Relaxed structures: amorphous Hf59Sc41 oxynitride with 10% N

A learned potential made each cell by melting and quenching, and DFT then relaxed it at 0 K.

A cell of the glass, with its volume free (Hf21N6O54Sc14), relaxed in r2SCAN+rVV10:
95
Lattice="10.3441 0 0 0 10.3441 0 0 0 10.3441" pbc="T T T"
O 9.06 5.053 0.086
Hf 5.318 7.083 0.124
Sc 9.727 9.881 0.241
O 6.591 4.593 0.307
O 1.132 8.621 0.267
Hf 0.166 6.56 0.36
O 8.695 1.823 0.548
O 1.339 4.672 0.521
Hf 2.902 1.319 0.631
Hf 10.189 3.301 0.713
O 3.61 6.074 0.653
O 4.431 8.749 1.014
O 3.349 3.263 1.124
O 0.86 1.546 1.186
Hf 5.398 3.252 1.197
O 4.835 1.234 1.511
N 6.609 7.013 1.74
Sc 2.524 8.363 1.799
N 6.888 10.099 1.835
Sc 7.779 5.286 1.906
O 1.434 6.597 2.005
Hf 2.776 4.952 2.104
O 9.267 6.791 2.176
O 9.467 9.797 2.172
N 2.754 0.157 2.441
Sc 8.022 1.374 2.442
O 9.463 3.776 2.588
O 4.827 4.854 2.577
O 6.669 2.954 2.719
Hf 7.851 8.399 2.67
Sc 4.891 9.8 2.735
Hf 0.772 0.385 2.994
O 1.165 8.657 3.437
Sc 5.313 6.658 3.482
O 3.581 7.695 3.497
Hf 0.31 6.818 3.798
O 9.437 1.246 3.932
O 1.347 2.371 3.908
O 1.818 5.084 3.94
O 6.236 8.456 3.93
O 7.036 5.593 4.019
O 4.003 3.034 4.108
O 9.008 8.07 4.476
Hf 3.047 1.349 4.553
Hf 9.893 3.258 4.594
Hf 5.942 3.897 4.574
N 4.239 10.128 4.739
O 7.877 3.172 5.013
O 9.689 5.396 5.004
O 1.308 0.045 5.123
O 4.512 5.352 5.19
Hf 2.649 8.627 5.223
O 7.557 0.102 5.309
Hf 2.79 4.166 5.436
Sc 7.996 6.331 5.734
O 1.226 7.2 5.671
Hf 9.532 10.055 5.66
Hf 5.865 9.385 5.758
O 5.494 2.759 6.226
Sc 7.288 1.85 6.345
O 0.803 3.728 6.26
O 4.391 7.985 6.292
O 2.929 2.191 6.444
O 7.035 7.93 6.637
N 9.493 1.425 6.747
O 6.677 5.16 6.732
Sc 0.541 5.72 6.939
O 2.683 5.263 7.117
Sc 4.855 6.032 7.159
O 5.585 0.355 7.318
O 9.543 8.837 7.288
O 2.311 9.212 7.258
O 8.948 5.991 7.646
Sc 1.221 2.099 7.653
Hf 4.507 2.254 8.105
O 7.561 2.895 8.102
Sc 4.091 9.074 8.223
Sc 0.881 8.695 8.446
O 4.707 4.34 8.509
Hf 7.81 8.251 8.467
Hf 8.926 1.598 8.733
Hf 7.564 4.832 8.684
O 1.056 6.528 8.836
O 3.979 7.049 8.753
O 0.374 0.374 9.001
O 2.641 2.771 8.972
O 10.272 3.069 9.008
O 6.691 6.583 8.997
Sc 2.883 5.09 9.194
O 5.923 8.775 9.287
O 7.925 10.222 9.289
N 3.851 0.41 9.402
O 5.794 2.167 9.757
O 9.17 7.98 9.945
Hf 5.892 0.194 10.322

A cell of the glass, with its volume free (Hf21N6O57Sc16), relaxed in r2SCAN+rVV10:
100
Lattice="10.6768 0 0 0 10.6768 0 0 0 10.6768" pbc="T T T"
Sc 3.436 3.209 0.237
Hf 2.691 7.527 0.247
Hf 10.651 4.795 0.331
Sc 7.603 3.891 0.416
Hf 6.637 6.831 0.516
Sc 5.589 1.023 0.598
O 8.874 6.315 0.946
O 2.754 9.273 1.075
O 9.28 3.053 1.175
O 0.699 0.584 1.259
O 1.542 3.457 1.28
O 3.366 1.249 1.545
N 6.644 2.542 1.746
O 10.452 8.378 1.706
O 6.393 5.433 1.925
O 8.629 0.261 2.004
O 3.926 4.171 1.991
O 2.411 6.604 2.014
O 7.179 8.06 2.081
O 5.716 10.378 2.119
O 0.143 5.354 2.333
Sc 1.54 1.825 2.523
Hf 2.136 4.8 2.75
Sc 3.855 10.053 2.681
Sc 10.502 10.101 2.724
Hf 9.624 6.894 2.876
Sc 8.399 2.205 2.998
Hf 5.7 3.852 3.01
O 4.276 8.07 3.119
Hf 7.316 9.835 3.188
Sc 5.957 7.136 3.477
O 10.35 1.403 3.679
O 1.67 9.559 3.737
Sc 2.456 7.62 3.869
O 9.191 8.905 3.938
O 7.49 3.653 4.191
O 8.229 6.33 4.176
O 1.084 3.681 4.255
O 7.436 0.785 4.417
O 4.404 3.209 4.434
O 2.697 5.673 4.515
O 0.336 6.969 4.456
O 5.514 5.53 4.587
O 4.391 10.502 4.603
O 2.176 1.287 4.703
O 6.42 8.691 4.725
Sc 4.135 1.615 5.475
Hf 0.379 2.058 5.484
Hf 7.288 5.185 5.568
Hf 0.918 5.293 5.695
O 3.207 8.284 5.699
Hf 2.088 10.036 5.727
Sc 3.964 4.681 5.855
Hf 9.426 8.076 5.873
Hf 5.025 9.096 6.179
Hf 7.653 0.758 6.38
O 9.177 2.052 6.448
O 7.76 7.018 6.555
O 0.696 8.703 6.662
N 8.863 9.837 6.737
O 0.827 0.581 6.788
O 0.506 3.589 6.833
O 5.968 2.075 6.945
O 10.237 6.205 6.858
O 3.61 10.652 6.933
O 3.45 2.895 6.967
N 2.326 5.608 7.15
O 5.43 5.051 7.171
N 8.024 4.39 7.308
O 6.18 10.312 7.404
O 5.347 7.911 7.791
Hf 1.177 7.2 8.162
Hf 10.362 10.11 8.169
Hf 9.553 3.212 8.287
Hf 6.371 3.514 8.311
Sc 2.144 3.75 8.279
Hf 8.276 6.269 8.327
Sc 4.227 1.246 8.409
O 9.8 7.845 8.477
Sc 4.455 6.259 8.642
O 2.98 7.548 8.907
O 10.045 1.289 8.971
Sc 6.065 9.348 9.149
O 1.259 9.381 9.328
O 2.622 1.872 9.462
N 7.877 2.625 9.477
O 0.555 3.642 9.461
O 9.215 4.965 9.565
O 6.589 5.337 9.642
O 3.375 4.744 9.66
O 7.627 7.823 9.729
O 5.147 2.571 9.803
O 4.456 10.496 9.82
O 9.472 9.872 10.12
N 0.79 6.637 10.243
O 7.052 0.106 10.289
Sc 2.196 0.107 10.533
Hf 9.762 7.946 10.535
Hf 8.819 1.034 10.632
O 4.808 7.311 10.647

A cell of the glass, with its volume free (Hf23N7O58Sc15), relaxed in r2SCAN+rVV10:
103
Lattice="10.6946 0 0 0 10.6946 0 0 0 10.6946" pbc="T T T"
O 4.583 5.445 0.04
O 2.182 3.29 0.118
O 10.132 6.216 0.077
O 1.927 8.502 0.093
O 4.497 10.605 0.196
O 7.034 0.638 0.263
O 10.176 3.553 0.423
O 4.54 7.996 0.536
O 7.008 8.441 0.493
O 9.634 8.59 0.532
Hf 8.57 1.975 0.94
O 1.926 5.944 0.854
O 9.937 0.484 1.163
Sc 4.135 3.752 1.241
Sc 2.745 10.106 1.207
Sc 5.789 6.557 1.342
Sc 8.894 5.21 1.491
Hf 0.649 7.455 1.502
Hf 5.749 0.211 1.825
Hf 1.017 3.237 1.884
O 7.812 3.548 1.887
O 1.822 1.316 2.062
Sc 8.256 8.447 2.185
O 1.109 9.375 2.319
O 4.822 1.957 2.418
O 5.517 4.59 2.474
O 7.404 6.456 2.507
O 9.661 7.065 2.514
O 7.459 1.2 2.675
O 10.13 2.183 2.741
O 4.06 10.007 2.838
N 2.721 3.869 2.862
Hf 0.075 0.279 3.093
O 10.31 4.627 3.101
O 6.595 9.468 3.119
O 4.957 6.946 3.292
Hf 6.47 2.97 3.354
O 1.316 6.858 3.388
O 9.253 9.713 3.453
Sc 3.045 1.92 3.635
Sc 2.953 5.844 3.815
Hf 6.574 5.934 4.346
Sc 10.065 6.335 4.315
Hf 4.905 8.766 4.323
O 7.861 4.088 4.405
O 1.626 0.437 4.492
Hf 9.869 3.138 4.549
Hf 7.751 10.669 4.595
O 3.249 7.66 4.931
O 9.482 1.148 5.058
N 6.47 1.544 5.073
N 8.168 6.931 5.119
N 1.119 3.075 5.165
O 5.56 4.256 5.184
Sc 1.958 9.213 5.22
O 3.724 2.008 5.576
O 3.774 9.977 5.627
O 6.272 9.613 5.676
O 2.931 5.266 5.883
O 5.565 7.171 5.927
O 0.39 6.207 6.043
Sc 7.24 3.239 6.276
O 8.616 9.706 6.346
Hf 1.806 1.523 6.434
O 9.46 3.884 6.353
Hf 5.14 0.597 6.476
Hf 4.188 3.797 6.675
Hf 7.504 8 6.703
Hf 0.981 4.334 6.797
O 0.902 10.425 6.797
Hf 3.676 6.924 6.952
O 1.973 8.155 6.96
Hf 9.642 0.48 7.283
O 8.09 1.814 7.532
O 5.541 2.481 7.472
O 0.152 2.146 7.633
N 2.508 3.208 7.797
O 3.268 0.642 7.852
O 7.376 4.496 7.889
O 4.75 5.334 7.942
Hf 0.349 7.097 7.853
O 9.025 7.354 7.987
O 5.871 10.534 8.293
Sc 9.106 3.47 8.408
O 10.468 4.968 8.41
Sc 2.256 9.631 8.41
N 2.056 6.129 8.636
O 6.668 7.822 8.64
O 3.939 8.283 8.661
O 0.354 8.905 8.766
O 9.314 0.291 9.238
Sc 6.586 1.531 9.17
Hf 3.104 2.067 9.418
Hf 6.059 4.542 9.421
Hf 5.591 9.079 9.769
O 7.806 2.977 9.945
Sc 8.344 7.35 9.887
N 4.932 2.822 10.042
O 1.824 0.334 10.069
Sc 0.863 4.874 10.068
Hf 3.157 6.888 10.212
Hf 10.634 10.092 10.352
O 7.302 5.71 10.626

A cell of the glass, with its volume free (Hf22N6O59Sc16), relaxed in r2SCAN+rVV10:
103
Lattice="10.8384 0 0 0 10.8384 0 0 0 10.8384" pbc="T T T"
O 5.302 1.186 0.036
O 9.849 10.115 0.443
Hf 3.518 2.009 0.482
Hf 3.008 9.267 0.457
Hf 3.938 5.406 0.645
O 5.182 3.794 0.732
O 2.347 0.371 0.846
O 10.633 1.876 0.761
O 9.554 7.506 0.763
O 2.588 3.773 0.925
O 7.845 5.108 1.004
O 7.688 0.362 1.074
O 3.937 7.481 1.073
O 6.706 7.764 1.286
Sc 8.245 9.261 1.347
O 1.083 8.855 1.356
Sc 0.501 0.134 1.807
O 4.499 9.98 1.751
Hf 8.766 2.142 1.904
O 1.17 5.935 1.87
Hf 0.831 3.838 2.027
Hf 5.898 0.611 2.069
O 4.29 1.983 2.37
Hf 10.677 7.493 2.547
O 6.923 2.249 2.722
O 4.242 5.36 2.656
Sc 7.567 6.248 2.688
Hf 5.286 8.357 2.656
O 9.798 3.638 2.794
O 1.472 2.063 2.871
Sc 5.503 3.71 3.045
O 9.352 8.922 3.134
O 6.845 9.862 3.062
N 9.716 0.796 3.166
O 9.402 6.175 3.421
Hf 2.56 6.182 3.513
O 7.149 4.673 3.806
O 3.652 7.938 3.795
O 1.503 4.45 3.932
Hf 3.211 1.508 4.045
O 6.211 7.251 4.041
O 1.71 10.731 4.032
O 1.117 7.569 4.09
O 4.717 0.195 4.225
Hf 8.59 10.362 4.433
Hf 0.236 1.55 4.639
O 4.576 3.061 4.699
Sc 8.972 4.563 4.7
Sc 2.284 9.051 4.91
O 3.3 5.822 5.323
O 7.335 0.987 5.383
O 10.021 2.993 5.55
Sc 4.828 7.103 5.608
N 2.068 2.113 5.678
N 9.996 0.269 5.927
Sc 2.087 4.25 5.896
O 7.468 9.289 5.863
Hf 5.688 10.661 5.949
O 4.047 9.136 5.984
O 9.173 6.064 6.312
Sc 5.619 3.259 6.428
O 7.684 3.588 6.415
O 5.765 5.506 6.572
O 1.222 8.564 6.641
Hf 8.717 1.849 6.793
O 1.181 5.686 7.016
Hf 10.668 7.131 7.173
N 4.967 1.306 7.252
O 3.666 3.857 7.295
Sc 0.371 10.28 7.426
Hf 2.969 1.839 7.533
Sc 7.642 5.432 7.489
O 2.366 10.752 7.544
O 4.065 7.184 7.706
O 5.695 9.564 7.712
Hf 7.744 9.078 7.853
O 1.133 3.275 8.04
O 9.776 8.871 8.046
Hf 3.456 9.048 8.072
O 7.732 0.417 8.169
Hf 4.599 5.372 8.302
O 7.096 7.284 8.397
O 9.527 2.203 8.6
O 6.019 3.873 8.555
Hf 1.19 5.084 8.966
Sc 5.741 0.205 9.142
N 10.734 6.66 9.175
O 0.067 0.209 9.264
O 8.333 4.948 9.263
O 2.558 1.938 9.554
Hf 0.413 2.171 9.627
O 2.987 5.439 9.648
O 1.94 8.772 9.551
N 4.475 9.447 9.831
O 7.388 9.508 9.947
Sc 8.76 0.587 10.013
O 5.463 5.921 10.147
Sc 5.978 7.957 10.135
Sc 0.015 8.642 10.228
Hf 6.901 4.017 10.403
O 0.161 4.205 10.552
Sc 9.501 5.683 10.632
O 8.066 2.47 10.774

A cell of the glass, with its volume free (Hf22N7O56Sc15), relaxed in r2SCAN+rVV10:
100
Lattice="10.7438 0 0 0 10.7438 0 0 0 10.7438" pbc="T T T"
O 9.03 5.648 0.104
O 6.969 9.551 0.112
O 3.396 4.563 0.179
Sc 8.522 7.772 0.232
O 7.34 3.647 0.301
Sc 5.011 9.311 0.504
Sc 5.245 3.626 0.572
O 0.054 7.73 0.717
O 9.438 1.859 0.815
Hf 3.101 1.029 0.888
O 0.104 4.167 0.879
Hf 3.83 6.439 1.074
O 1.117 10.367 1.224
O 1.329 2.065 1.406
Hf 8.941 3.855 1.449
O 1.762 5.907 1.478
O 2.797 8.236 1.466
O 9.17 10.053 1.592
Sc 2.059 3.887 1.871
O 3.795 2.743 2.025
O 7.793 7.471 2.034
N 5.193 5.081 2.187
O 5.15 7.759 2.181
N 4.443 10.528 2.212
Hf 10.582 0.721 2.325
Hf 1.207 7.523 2.617
O 8.268 4.892 3.105
Hf 6.407 6.443 3.097
O 6.618 2.206 3.188
Sc 8.742 8.893 3.221
O 9.661 2.572 3.257
Sc 3.845 8.709 3.442
Sc 4.896 3.506 3.628
O 10.251 7.318 3.589
Hf 5.621 0.436 3.682
O 2.784 6.759 3.712
O 1.581 4.162 3.773
O 1.874 9.107 3.805
O 10.053 10.234 3.935
O 7.138 9.801 4.032
O 1.133 1.18 4.076
O 4.27 1.724 4.437
Hf 8.021 3.037 4.486
Sc 9.278 5.945 4.569
O 7.794 7.222 4.685
Hf 0.474 2.969 4.757
O 5.208 7.014 4.776
O 6.47 4.226 5.008
O 4.837 9.676 5.027
Hf 0.92 10.164 5.157
O 3.952 4.151 5.401
N 9.68 4.178 5.63
Hf 3.321 6.16 5.551
Hf 6.535 8.517 5.571
O 7.956 1.735 5.886
Hf 3.409 2.052 6.182
O 0.105 8.547 6.356
N 2.4 0.188 6.558
O 10.283 0.467 6.65
O 1.568 5.757 6.57
O 2.995 7.977 6.558
N 1.287 2.786 6.743
O 4.956 0.916 6.834
Hf 5.686 4.242 6.896
O 7.957 9.239 6.908
Sc 4.125 9.789 7.087
O 4.241 5.666 7.445
O 5.63 8.268 7.363
Hf 0.056 4.488 7.459
O 6.985 5.588 7.495
Hf 1.393 7.492 7.712
Hf 9.755 9.572 7.681
Hf 8.584 1.948 7.777
Hf 1.164 1.016 7.933
O 4.135 3.041 7.873
O 6.835 3.013 8.087
O 10.46 6.362 8.418
O 0.972 9.47 8.64
Sc 5.482 1.411 8.725
N 9.385 3.622 8.722
Sc 5.493 6.715 8.691
Sc 6.915 9.265 8.774
O 7.479 0.64 8.865
Sc 3.232 4.526 8.943
O 5.135 10.154 8.909
O 10.062 0.956 9.073
O 1.238 4.279 9.251
Hf 7.72 4.864 9.332
O 7.33 7.089 9.498
O 9.065 9.194 9.522
O 5.546 4.813 9.574
N 2.066 7.054 9.611
O 1.961 1.608 9.666
Sc 0.262 2.554 10.283
Hf 0.443 5.912 10.422
O 4.722 7.46 10.364
O 4.703 1.806 10.542
O 3.269 10.1 10.465
Sc 8.581 0.157 10.622
Hf 1.655 8.97 10.552

A cell of the glass, with its volume free (Hf22N6O59Sc16), relaxed in r2SCAN+rVV10:
103
Lattice="10.8725 0 0 0 10.8725 0 0 0 10.8725" pbc="T T T"
O 8.505 9.18 0.115
O 0.873 5.465 0.19
O 0.941 9.858 0.233
O 3.109 4.268 0.376
O 3.076 7.466 0.54
O 10.404 7.501 0.733
Sc 4.862 10.599 0.748
N 6.718 0.423 0.947
O 5.723 8.728 0.935
O 4.457 1.822 0.967
Sc 6.33 2.457 0.999
O 9.469 0.412 1.19
O 6.742 4.425 1.151
O 1.862 1.209 1.258
Hf 10.13 9.325 1.423
Sc 10.535 4.345 1.609
Sc 1.281 6.917 1.686
Hf 3.013 2.783 1.933
Hf 4.43 7.824 2.179
O 3.783 9.823 2.295
Hf 7.771 0.181 2.615
O 1.142 3.382 2.636
O 1.109 8.779 2.596
Sc 7.591 4.815 2.848
Hf 1.911 10.689 2.779
O 6.934 2.085 2.919
O 9.241 3.546 2.907
N 0.158 5.871 3.071
O 5.691 6.395 3.096
O 2.807 6.64 3.13
O 9.006 9.334 3.118
O 8.328 6.616 3.345
O 0.194 0.395 3.532
O 3.204 1.392 3.62
O 6.482 9.809 3.646
O 3.676 3.993 3.673
Sc 10.594 2.293 3.972
Sc 1.733 4.938 4.022
Hf 6.981 7.867 4.196
O 4.408 8.314 4.296
O 8.694 0.886 4.36
Sc 4.647 10.414 4.528
O 6.735 4.244 4.584
Hf 9.97 6.82 4.658
Hf 2.277 7.942 4.72
O 2.506 10.001 4.681
Hf 4.941 5.305 4.799
Hf 7.316 2.34 4.916
O 0.23 8.54 5.087
Hf 9.54 9.904 5.09
O 5.675 1.22 5.276
Hf 3.28 2.522 5.363
N 1.371 3.334 5.383
O 9.495 2.877 5.643
N 8.459 8.136 5.563
O 0.922 6.092 5.702
O 3.468 6.302 5.824
O 6.16 6.706 5.754
O 9.239 5.608 6.091
O 10.853 0.26 6.188
O 4.7 3.763 6.245
Hf 10.727 4.284 6.52
O 5.025 9.797 6.457
Sc 1.724 10.333 6.601
O 2.964 1.049 6.682
O 2.462 8.415 6.716
O 8.378 10.525 6.706
Sc 4.659 7.883 6.877
O 7.5 2.028 7.019
Sc 6.418 0.15 7.242
Hf 9.481 1.294 7.175
Sc 7.81 6.828 7.162
Sc 1.942 6.541 7.593
Sc 6.038 3.302 7.888
O 10.598 2.933 7.989
O 6.211 7.786 8.078
O 5.283 1.536 8.34
O 7.895 4.292 8.415
O 0.293 5.255 8.416
O 2.845 4.985 8.604
Sc 3.478 0.89 8.676
O 1.677 10.507 8.692
O 3.558 7.407 8.792
O 0.865 7.722 8.987
O 6.867 10.19 9.117
N 9.757 0.962 9.226
N 8.356 6.97 9.248
O 5.406 4.428 9.397
O 2.161 2.101 9.524
Hf 9.25 3.194 9.55
Hf 1.553 4.02 9.777
Hf 2.346 8.84 9.825
Hf 10.245 6.558 9.853
O 3.886 10.176 9.921
Hf 6.885 8.284 9.955
Hf 4.079 5.779 10.07
Sc 7.186 5.219 10.174
Hf 0.687 0.89 10.318
O 7.627 2.345 10.271
Hf 8.141 0.256 10.362
O 5.803 6.631 10.607
O 0.055 2.898 10.815
O 9.212 4.852 10.785
